Relaxed surfaces of FeIrSb2Ti2 (I-42d)

Miller indices refer to the conventional cell with roughly a = 6.1 Å, c = 12.1 Å. A slab's termination, or an adsorbate's site, needn't be the most stable one. Unless it was free, the lattice is the bulk crystal's, which may come from another functional.

A (112) slab (6 Fe, 6 Ir, 12 Sb and 12 Ti atoms, net moment 7.7 μB), relaxed in r2SCAN with the first 12 atoms held:
36
Lattice="7.415 0 0 0 8.576 0 0 0 23.5048" pbc="T T F"
Sb 4.97 4.219 10.848
Sb 1.262 6.501 10.848
Sb 4.889 0.069 10.962
Sb 1.182 2.075 10.962
Fe 2.456 0 11.78
Fe 6.163 2.144 11.78
Ir 2.456 4.288 11.78
Ir 6.163 6.432 11.78
Ti 3.688 2.147 12.656
Ti 7.399 4.291 12.652
Ti 3.691 6.429 12.652
Ti 7.395 8.573 12.656
Sb 3.722 2.191 7.473
Sb 7.384 4.329 7.537
Sb 3.677 6.391 7.537
Sb 0.015 8.529 7.473
Fe 4.933 4.275 8.241
Fe 1.225 6.445 8.241
Ir 4.935 0.012 8.338
Ir 1.228 2.132 8.338
Ti 2.457 0.007 9.162
Ti 6.164 2.137 9.162
Ti 2.467 4.281 9.151
Ti 6.174 6.439 9.151
Sb 6.203 2.222 14.339
Sb 2.495 8.498 14.339
Sb 2.403 4.366 14.471
Sb 6.111 6.354 14.471
Ir 7.391 0.002 15.322
Ir 3.683 2.142 15.322
Fe 7.388 4.291 15.311
Fe 3.68 6.429 15.311
Ti 4.927 0.021 15.988
Ti 1.219 2.123 15.988
Ti 4.913 4.264 16.047
Ti 1.206 6.456 16.047

A (102) slab (10 Fe, 10 Ir, 20 Sb and 20 Ti atoms, net moment 9.8 μB), relaxed in r2SCAN:
60
Lattice="6.0641 0 0 0 17.1312 0 0 0 23.4043" pbc="T T F"
Sb 1.422 4.274 7.194
Sb 1.333 0.01 7.267
Sb 1.485 8.571 7.251
Sb 1.413 12.869 7.304
Fe 2.937 6.397 7.414
Fe 2.955 10.724 7.397
Ti 4.491 8.572 7.508
Ti 4.517 0.009 7.603
Ir 3.068 2.142 7.617
Ti 4.508 4.253 7.581
Ti 4.577 12.897 7.582
Ir 3.088 15.033 7.617
Ti 1.528 10.72 9.526
Sb 4.571 10.784 9.486
Fe 0.014 12.854 9.541
Ti 1.594 14.997 9.546
Fe 0.053 0.002 9.563
Ti 1.611 2.144 9.585
Ir 0.004 4.276 9.574
Ti 1.549 6.414 9.564
Sb 4.476 6.415 9.555
Ir 6.046 8.567 9.554
Sb 4.717 15.006 9.646
Sb 4.625 2.061 9.714
Ti 4.551 0.012 11.734
Sb 1.543 0.064 11.665
Fe 3.057 2.13 11.735
Sb 1.653 4.278 11.702
Ti 4.553 4.278 11.702
Fe 3.057 6.425 11.669
Sb 1.543 8.491 11.739
Ti 4.551 8.543 11.67
Ir 3.055 10.704 11.669
Sb 1.441 12.843 11.702
Ti 4.568 12.843 11.702
Ir 3.055 14.982 11.735
Sb 4.625 6.494 13.69
Ti 1.549 2.141 13.84
Sb 4.476 2.14 13.849
Ir 0.004 4.279 13.831
Ti 1.611 6.411 13.82
Fe 0.053 8.553 13.841
Sb 4.717 10.681 13.758
Ir 6.046 17.119 13.85
Ti 1.594 10.689 13.858
Fe 0.014 12.833 13.863
Sb 4.571 14.902 13.919
Ti 1.528 14.966 13.879
Ti 4.508 4.303 15.823
Ir 3.068 6.413 15.787
Ti 4.517 8.546 15.801
Ir 3.088 10.654 15.788
Ti 4.577 12.789 15.822
Ti 4.491 17.115 15.896
Fe 2.937 2.158 15.99
Fe 2.955 14.963 16.007
Sb 1.333 8.545 16.138
Sb 1.413 12.818 16.1
Sb 1.422 4.281 16.211
Sb 1.485 17.115 16.153

A (100) slab (8 Fe, 8 Ir, 16 Sb and 16 Ti atoms, net moment 6.8 μB), relaxed in r2SCAN:
48
Lattice="6.0641 0 0 0 12.099 0 0 0 26.8282" pbc="T T F"
Fe 6.026 0.002 7.553
Ir 0.027 6.046 7.68
Sb 1.61 1.603 8.665
Sb 4.346 4.429 8.771
Sb 4.497 10.437 8.774
Sb 1.68 7.713 8.882
Ti 4.614 1.397 8.959
Ti 1.433 4.651 8.984
Ti 4.69 7.532 9.02
Ti 1.377 10.607 9.014
Ir 0.002 3.022 10.389
Fe 3.05 6.055 10.354
Fe 0.008 9.071 10.388
Ir 3.021 12.094 10.404
Ti 1.51 1.507 11.88
Sb 1.622 4.541 11.924
Ti 4.551 4.537 11.856
Ti 1.505 7.571 11.851
Sb 4.544 7.562 11.854
Ti 4.562 10.584 11.873
Sb 4.544 1.506 12.019
Sb 1.419 10.583 11.952
Fe 0.002 0.002 13.418
Fe 3.034 3.022 13.41
Ir 0.004 6.045 13.409
Ir 3.036 9.079 13.42
Sb 1.512 1.519 14.809
Ti 4.542 1.518 14.949
Sb 4.451 4.54 14.877
Sb 4.654 10.582 14.905
Ti 1.53 4.539 14.955
Sb 1.512 7.561 14.974
Ti 4.537 7.552 14.978
Ti 1.519 10.587 14.972
Ir 3.034 0.003 16.44
Ir 6.053 3.03 16.424
Fe 3.04 6.053 16.44
Fe 0.018 9.068 16.475
Ti 4.409 4.516 17.815
Ti 1.658 7.592 17.808
Ti 4.465 10.473 17.844
Ti 1.582 1.628 17.869
Sb 4.712 7.411 17.947
Sb 1.465 4.686 18.054
Sb 1.313 10.694 18.057
Sb 4.642 1.421 18.164
Ir 3.059 9.078 19.148
Fe 2.993 3.022 19.275

A (211) slab (8 Fe, 8 Ir, 16 Sb and 16 Ti atoms, net moment 7.9 μB), relaxed in r2SCAN with the first 18 atoms held:
48
Lattice="7.415 0 0 -0.0239 11.3371 0 0 0 24.9508" pbc="T T F"
Ir 1.228 2.428 10.658
Ti 2.448 8.907 10.992
Sb 6.129 3.263 11.074
Ir 7.391 9.715 11.319
Sb 4.877 10.604 11.607
Ti 1.224 4.853 11.652
Fe 6.163 5.666 11.981
Sb 3.73 6.449 12.226
Ti 7.411 0.806 12.308
Fe 4.935 1.617 12.643
Sb 2.502 2.348 13.016
Ti 6.156 8.098 12.972
Ir 3.684 8.904 13.304
Ti 4.928 4.047 13.639
Sb 1.17 9.74 13.721
Ir 2.456 4.855 13.966
Sb 7.357 5.743 14.254
Ti 3.679 11.33 14.298
Fe 7.386 0.035 7.409
Sb 4.948 0.772 7.554
Ti 1.281 6.575 8.018
Ir 6.238 7.32 8.222
Sb 3.621 8.063 8.279
Ti 7.305 2.311 8.483
Ir 4.926 3.221 8.802
Sb 2.371 4.112 8.844
Ti 6.148 9.672 9.04
Fe 3.708 10.508 9.215
Sb 1.296 11.289 9.592
Ti 4.908 5.685 9.7
Fe 2.401 6.479 10.01
Ti 3.749 1.66 10.322
Sb 0.03 7.203 10.495
Fe 1.289 0.838 14.705
Sb 6.322 1.608 14.857
Ti 2.402 7.313 14.979
Fe 7.325 8.108 15.247
Ti 3.781 2.43 15.701
Ti 1.14 3.305 15.669
Sb 4.903 8.9 15.705
Ir 6.062 4.104 15.84
Ti 7.34 10.499 16.225
Ir 4.802 0.129 16.398
Sb 3.583 4.983 16.566
Ti 6.152 6.573 16.783
Sb 2.186 0.719 17.135
Fe 3.523 7.417 17.291
Sb 0.981 8.101 17.583

A (110) slab (6 Fe, 6 Ir, 12 Sb and 12 Ti atoms, net moment 5.9 μB), relaxed in r2SCAN:
36
Lattice="7.415 0 0 -2.4557 6.9966 0 0 0 25.5588" pbc="T T F"
Sb -1.29 6.168 7.215
Sb 3.63 2.696 7.323
Fe 6.111 3.564 7.417
Ti 6.143 0.871 7.578
Ti 1.277 4.371 7.58
Ir 1.298 6.97 7.602
Sb 0.06 2.671 9.511
Ti 4.963 4.343 9.538
Ir 7.407 0.007 9.566
Ti 2.53 0.847 9.56
Fe 2.475 3.503 9.553
Sb 2.492 6.034 9.708
Sb 3.684 2.551 11.64
Ti 6.191 0.869 11.721
Ir -1.223 3.487 11.707
Ti 1.253 4.366 11.719
Fe 1.27 6.981 11.72
Sb -1.158 6.169 11.764
Ti 2.483 0.869 13.838
Ti 4.96 4.366 13.84
Sb 2.549 6.169 13.794
Fe -2.437 6.981 13.839
Sb -0.023 2.551 13.919
Ir 2.485 3.487 13.852
Sb -1.216 6.034 15.851
Ir 3.699 0.007 15.992
Ti 6.237 0.847 15.999
Sb 3.768 2.671 16.048
Fe 6.183 3.503 16.006
Ti 1.256 4.343 16.021
Ti 2.436 0.871 17.981
Ti 4.985 4.371 17.979
Ir -2.41 6.97 17.957
Fe 2.403 3.564 18.142
Sb -0.077 2.696 18.236
Sb 2.418 6.168 18.344

A (215) slab (12 Fe, 12 Ir, 24 Sb and 24 Ti atoms, net moment 9.2 μB), relaxed in r2SCAN with the first 29 atoms held:
72
Lattice="11.3371 0 0 -3.228 10.8678 0 0 0 25.9579" pbc="T T F"
Ti -0.819 3.154 10.931
Sb 3.153 8.535 10.961
Fe 0.803 9.552 11.158
Sb 5.631 5.159 11.442
Ti -1.627 10.521 11.386
Fe 3.228 6.051 11.609
Sb 8.16 1.634 11.805
Ti 0.796 7.015 11.836
Ir 5.653 2.549 12.06
Sb 7.305 8.875 12.228
Ti 3.225 3.513 12.284
Ir 4.85 9.916 12.512
Ti 5.652 0.017 12.736
Sb 9.625 5.398 12.767
Fe 7.275 6.415 12.963
Sb 0.765 2.022 13.247
Ti 4.845 7.384 13.191
Fe 9.7 2.914 13.414
Ti 7.267 3.878 13.641
Sb 0.067 9.365 13.611
Ir -2.441 10.28 13.866
Sb 2.439 5.738 14.033
Ti 9.697 0.376 14.089
Ir -0.016 6.779 14.317
Ti 8.896 7.748 14.542
Sb 4.759 2.261 14.572
Fe 2.409 3.278 14.769
Ti -0.021 4.247 14.997
Sb 4.009 9.753 15.053
Sb 4.756 3.974 7.264
Fe 2.421 4.967 7.602
Sb 7.136 0.49 7.806
Fe 4.792 1.5 8.041
Sb 6.469 7.848 8.172
Ti 2.452 2.535 8.378
Ir 4.033 8.812 8.57
Sb 8.865 4.287 8.708
Ti 1.544 9.76 8.864
Sb -0.017 0.867 9.021
Ir 6.44 5.31 8.955
Ti 4.039 6.272 9.185
Fe 8.883 1.807 9.255
Ti 6.418 2.779 9.569
Sb -0.78 8.268 9.552
Fe 8.105 9.196 9.664
Ti 5.648 10.117 9.979
Sb 1.611 4.834 10.05
Ir -0.891 5.677 10.304
Ti 8.067 6.658 10.439
Sb 4.037 1.137 10.485
Ir 1.62 2.213 10.74
Fe 1.592 10.616 15.285
Ti 2.379 0.928 15.389
Sb 6.5 6.215 15.402
Ir 4.019 7.141 15.687
Sb 8.873 2.567 15.828
Ti 1.696 8.072 15.929
Ir 6.462 3.641 16.076
Ti 4.009 4.597 16.245
Ti -0.779 9.137 16.417
Sb 7.927 9.956 16.408
Fe 8.888 0.125 16.531
Ti 6.479 1.094 16.716
Fe 8.181 7.448 16.899
Sb -0.694 6.535 17.039
Ti 5.653 8.462 17.113
Ir -0.805 3.909 17.312
Sb 1.844 3.211 17.38
Ti 8.186 5.009 17.427
Ir 1.701 0.499 17.613
Ti 10.677 1.505 17.844
Sb 1.112 10.506 17.843

A (001) slab (4 Fe, 4 Ir, 8 Sb and 8 Ti atoms, net moment 3.1 μB), relaxed in r2SCAN with the first 10 atoms held:
24
Lattice="6.0641 0 0 0 6.0641 0 0 0 26.799" pbc="T T F"
Sb 1.418 1.516 11.887
Ti 4.544 1.516 11.887
Ti 1.52 4.548 11.887
Sb 4.646 4.548 11.887
Ir 3.032 0 13.399
Fe 0 3.032 13.399
Ti 1.516 1.512 14.912
Sb 4.548 1.614 14.912
Sb 1.516 4.45 14.912
Ti 4.548 4.552 14.912
Ir 0 3.032 7.66
Sb 4.426 1.306 8.78
Sb 1.639 4.758 8.78
Ti 1.372 1.589 8.994
Ti 4.692 4.475 8.994
Fe 0 0 10.35
Ir 3.032 3.032 10.371
Ir 0 0 16.418
Fe 3.032 3.032 16.451
Ti 4.47 1.495 17.831
Ti 1.594 4.57 17.831
Sb 1.477 1.642 18.049
Sb 4.587 4.422 18.049
Fe 3.032 0 19.269

A (114) slab (10 Fe, 10 Ir, 20 Sb and 20 Ti atoms, net moment 10.4 μB), relaxed in r2SCAN with the first 18 atoms held:
60
Lattice="8.576 0 0 4.288 10.4949 0 0 0 27.1001" pbc="T T F"
Sb 6.363 2.655 12.293
Ti 6.429 7.843 12.335
Ti 10.723 7.848 12.332
Fe 6.432 10.47 12.333
Ir 10.72 10.47 12.333
Sb 2.213 2.542 12.373
Sb 8.645 6.151 13.529
Ti 4.291 0.844 13.571
Ti 8.573 0.849 13.568
Fe 4.288 3.47 13.569
Ir 8.576 3.47 13.569
Sb 4.219 6.037 13.609
Ti 2.141 4.339 14.807
Ti 6.435 4.344 14.803
Ir 6.432 6.966 14.805
Fe 10.72 6.966 14.805
Sb 10.789 9.533 14.845
Sb 6.363 9.646 14.765
Sb 6.399 9.567 7.347
Ir 6.427 6.897 7.621
Sb 10.744 9.341 7.594
Ti 6.45 4.201 7.759
Fe 4.285 10.427 8.526
Sb 8.535 2.544 8.628
Sb 4.322 2.599 8.578
Ti 4.37 7.815 8.69
Ti 8.487 7.81 8.719
Ir 8.555 10.405 8.711
Ti 2.153 0.842 9.819
Ti 6.418 0.865 9.847
Sb 10.642 6.136 9.821
Ir 2.157 3.44 9.905
Fe 6.425 3.471 9.855
Sb 6.505 5.981 10.046
Ti 4.278 4.329 11.067
Ti 8.598 4.329 11.09
Ir 4.297 6.987 11.1
Fe 8.577 6.981 11.097
Sb 4.356 9.671 11.064
Sb 8.509 9.538 11.177
Sb 4.353 2.613 15.977
Ti 4.175 7.76 15.956
Ti 8.689 7.787 15.988
Sb 8.519 2.506 16.061
Fe 4.299 10.434 16.113
Ir 8.552 10.427 16.086
Fe 6.432 3.417 17.246
Ti 2.146 0.947 17.309
Ti 6.423 0.927 17.286
Ir 2.165 3.486 17.291
Sb 6.54 5.915 17.29
Sb 10.661 6.162 17.313
Ti 6.455 8.698 17.544
Ir 4.401 7.058 18.235
Ti 8.554 4.272 18.342
Ti 4.331 4.36 18.268
Fe 8.519 7.106 18.416
Sb 4.025 9.75 18.647
Sb 8.862 9.708 18.726
Fe 6.431 10.146 19.491

A (301) slab (12 Fe, 12 Ir, 24 Sb and 24 Ti atoms, net moment 9.3 μB), relaxed in r2SCAN with the first 32 atoms held:
72
Lattice="6.0641 0 0 -3.0321 18.4 0 0 0 28.1577" pbc="T T F"
Sb -1.614 16.159 11.587
Ti 1.512 16.159 11.587
Fe 0 8.451 11.836
Ti 1.516 0.743 12.081
Sb 4.548 0.726 12.182
Ir 3.032 11.434 12.334
Sb 1.614 3.726 12.584
Ti 4.552 3.726 12.584
Ir 0 14.417 12.833
Sb 4.548 6.725 12.985
Ti 1.516 6.708 13.086
Fe 3.032 17.401 13.331
Ti -1.52 9.692 13.58
Sb 1.418 9.692 13.58
Fe 3.032 1.984 13.83
Ti 1.516 12.676 14.075
Sb -1.516 12.66 14.176
Ir 0 4.967 14.328
Ti -1.512 15.659 14.577
Sb 1.614 15.659 14.577
Ir 3.032 7.951 14.827
Sb 1.516 0.259 14.979
Ti 4.548 0.242 15.08
Fe 0 10.934 15.325
Ti 1.512 3.226 15.574
Sb 4.45 3.226 15.574
Fe 3.032 13.918 15.823
Ti 4.548 6.21 16.069
Sb 1.516 6.193 16.169
Ir 0 16.901 16.322
Sb -1.418 9.193 16.571
Ti 1.52 9.193 16.571
Fe 6.052 0.013 7.542
Sb -1.589 13.723 8.082
Ti 1.517 13.825 8.299
Sb 1.451 16.629 8.471
Ir 0.024 5.917 8.661
Ti -1.627 16.596 8.705
Sb 1.617 1.383 8.927
Ti 4.604 1.152 9.149
Fe -0.06 11.977 9.326
Sb 4.353 4.149 9.497
Ti 1.434 4.323 9.711
Fe 2.965 14.941 9.847
Sb 1.674 7.34 10.145
Ti 4.656 7.18 10.204
Ir -0.017 17.908 10.358
Sb -1.472 10.115 10.514
Ti 1.499 10.162 10.628
Ir 0.001 2.492 10.846
Sb 1.511 13.173 11.035
Ti -1.528 13.185 11.063
Fe 3.048 5.474 11.31
Ir -0.003 1.483 16.808
Sb 1.562 12.147 16.956
Ti -1.488 12.175 17.006
Fe 3.026 4.45 17.337
Ti 1.432 15.078 17.465
Sb -1.706 15.22 17.625
Fe -0.04 7.417 17.827
Ti -1.432 18.274 18.012
Ir 2.99 10.313 18.227
Sb 1.63 17.991 18.234
Ti 4.456 2.707 18.469
Ir -0.006 13.484 18.555
Sb 1.473 2.836 18.693
Ti 1.533 5.802 18.96
Sb 4.645 5.555 19.052
Ti 4.389 8.475 19.35
Fe 3.028 0.989 19.597
Sb 1.196 8.848 19.698
Ir 2.916 6.978 20.499

A (103) slab (8 Fe, 8 Ir, 16 Sb and 16 Ti atoms, net moment 7.9 μB), relaxed in r2SCAN with the first 18 atoms held:
48
Lattice="6.0641 0 0 -3.0321 10.9241 0 0 0 27.7151" pbc="T T F"
Ti 1.512 1.25 11.55
Sb 4.45 1.25 11.55
Ir 0 3.35 11.97
Sb -1.516 5.532 12.335
Ti 1.516 5.446 12.392
Fe 0 7.55 12.809
Sb -1.418 9.65 13.229
Ti 1.52 9.65 13.229
Fe 3.032 0.825 13.649
Sb 1.516 2.843 14.123
Ti 4.548 2.929 14.066
Ir 3.032 5.025 14.488
Ti -1.52 7.125 14.908
Sb 1.418 7.125 14.908
Ir 3.032 9.225 15.328
Ti 1.516 0.397 15.75
Sb 4.548 0.482 15.693
Fe 0 2.5 16.167
Sb 4.36 2.036 7.299
Ti 1.408 2.022 7.608
Ir 0.018 4.15 7.962
Sb -1.703 6.31 8.039
Ti 1.469 6.243 8.365
Ir 0.024 8.353 8.763
Sb -1.551 10.507 8.916
Ti 1.474 10.559 9.069
Fe 2.991 1.646 9.454
Ti 4.589 3.789 9.84
Sb 1.663 3.768 9.943
Fe 3.033 5.879 10.273
Ti -1.473 7.953 10.666
Sb 1.568 7.901 10.802
Ir 3.02 10.084 11.125
Sb 4.704 4.6 16.534
Ti 1.571 4.627 16.627
Fe -0.015 6.715 17.031
Ti 1.474 8.814 17.445
Sb -1.554 8.708 17.475
Ir -0.077 10.916 17.801
Ti 4.523 2.059 18.178
Sb 1.422 2.191 18.326
Ir 3.138 4.229 18.552
Ti -1.494 6.295 18.978
Sb 1.393 6.24 19.22
Fe 2.84 8.411 19.544
Ti -1.755 10.541 19.741
Sb 1.284 10.469 20.169
Fe -0.154 1.578 20.307

A (213) slab (10 Fe, 10 Ir, 20 Sb and 20 Ti atoms, net moment 8.5 μB), relaxed in r2SCAN with the first 22 atoms held:
60
Lattice="7.415 0 0 2.4797 13.3311 0 0 0 25.8825" pbc="T T F"
Fe 3.708 10.344 10.934
Sb 3.742 1.462 11.179
Ti 4.94 8.042 11.217
Ir 7.415 12.413 11.497
Ti 8.647 10.117 11.781
Sb 7.369 3.501 11.851
Ir 1.228 1.151 12.059
Ti 4.943 12.187 12.339
Sb 3.661 5.436 12.377
Fe 4.935 3.22 12.622
Sb 7.449 7.535 12.83
Ti 6.171 0.919 12.9
Fe 1.228 5.289 13.185
Sb 3.742 9.738 13.429
Ti 2.46 2.987 13.467
Ir 4.935 7.357 13.747
Ti 6.168 5.061 14.032
Sb 7.369 11.777 14.101
Ir 8.643 9.426 14.31
Sb 1.182 0.38 14.628
Ti 2.463 7.131 14.59
Fe 4.935 11.495 14.872
Sb 2.412 0.127 7.281
Ir 6.181 11.151 7.817
Sb 6.137 2.16 7.935
Fe 9.866 13.233 8.108
Ti 7.453 8.913 8.239
Sb 2.483 4.283 8.48
Fe 3.663 2.018 8.593
Ti 3.777 10.966 8.644
Sb 6.202 6.5 8.924
Ti 7.342 12.998 9.001
Ir 7.393 4.098 9.295
Ti 1.218 1.769 9.499
Sb 2.491 8.543 9.58
Ir 3.709 6.167 9.853
Ti 4.944 3.898 10.05
Sb 6.142 10.448 10.304
Fe 7.428 8.31 10.362
Ti 1.196 6.01 10.606
Sb 2.493 12.569 10.629
Sb 4.974 2.46 15.065
Ti 6.14 9.195 15.173
Fe 6.154 0.232 15.455
Sb 1.264 4.647 15.673
Ti 2.486 11.258 15.719
Ir 2.47 2.288 16.028
Ti 3.69 0.038 16.307
Sb 4.891 6.656 16.329
Ir 6.157 4.325 16.573
Ti 7.399 2.078 16.793
Sb 8.56 8.715 16.912
Fe 2.437 6.49 17.049
Ti 3.698 4.145 17.229
Sb 5.096 10.92 17.43
Fe 6.105 8.512 17.633
Ti 7.414 6.22 17.764
Ir 2.516 10.663 18.009
Sb 8.622 13.041 17.951
Ti 3.723 8.399 18.18

A (111) slab (12 Fe, 12 Ir, 24 Sb and 24 Ti atoms, net moment 13.8 μB), relaxed in r2SCAN with the first 28 atoms held:
72
Lattice="8.576 0 0 -4.288 12.8363 0 0 0 26.8932" pbc="T T F"
Sb 2.075 10.002 11.392
Ti -0.003 3.561 11.454
Ti 4.291 3.559 11.46
Sb -2.075 9.955 11.523
Fe 0 11.404 11.962
Ir 4.288 11.404 11.962
Sb 4.357 6.434 12.402
Sb -0.069 6.388 12.533
Ti -2.147 12.828 12.47
Ti 2.147 12.83 12.465
Fe -2.144 7.837 12.973
Ir 2.144 7.837 12.973
Sb 2.075 2.867 13.412
Sb 6.501 2.821 13.543
Ti 0.003 9.261 13.481
Ti 4.285 9.263 13.475
Fe 0 4.27 13.983
Ir 4.288 4.27 13.983
Sb 0.069 12.136 14.423
Ti 2.147 5.696 14.486
Ti 6.429 5.694 14.491
Sb 4.219 12.09 14.554
Ir 2.144 0.702 14.994
Fe 6.432 0.702 14.994
Sb -2.213 8.569 15.433
Ti 0.003 2.127 15.502
Ti 4.285 2.129 15.496
Sb 2.213 8.523 15.564
Sb -2.188 11.558 7.418
Sb 2.194 11.516 7.45
Fe 0.009 0.057 7.963
Ir 4.294 0.036 8.101
Sb 0.045 7.913 8.485
Sb 4.248 7.908 8.54
Ti 6.415 1.439 8.578
Ti 2.153 1.485 8.631
Fe 2.13 9.32 8.862
Ir -2.13 9.346 8.979
Sb 6.427 4.257 9.285
Sb 2.16 4.215 9.424
Ti 4.299 10.776 9.419
Ti -0.012 10.768 9.459
Fe 4.301 5.66 9.814
Ir -0.01 5.745 9.997
Sb 0.071 0.757 10.449
Ti -2.137 7.12 10.418
Ti 2.139 7.122 10.423
Sb 4.216 0.706 10.611
Fe 2.154 2.118 10.967
Ir 6.423 2.118 10.974
Ir -0.009 9.953 16.011
Fe 4.292 9.965 16.039
Sb 0.077 5.04 16.439
Ti 2.12 11.431 16.505
Sb 4.209 4.98 16.588
Ti -2.122 11.405 16.552
Ir -2.142 6.43 17.072
Fe 2.145 6.423 17.077
Sb 6.359 1.504 17.411
Ti -0.064 7.843 17.487
Ti 4.335 7.832 17.53
Sb 2.214 1.415 17.562
Ir 0.004 2.874 18.044
Fe 4.274 2.851 18.028
Ti 2.126 4.241 18.436
Ti 6.453 4.249 18.385
Sb 4.315 10.503 18.616
Sb -0.011 10.473 18.733
Ir 2.13 12.152 18.838
Fe -2.119 12.004 18.995
Ti -0.001 0.603 19.18
Ti 4.279 0.619 19.259
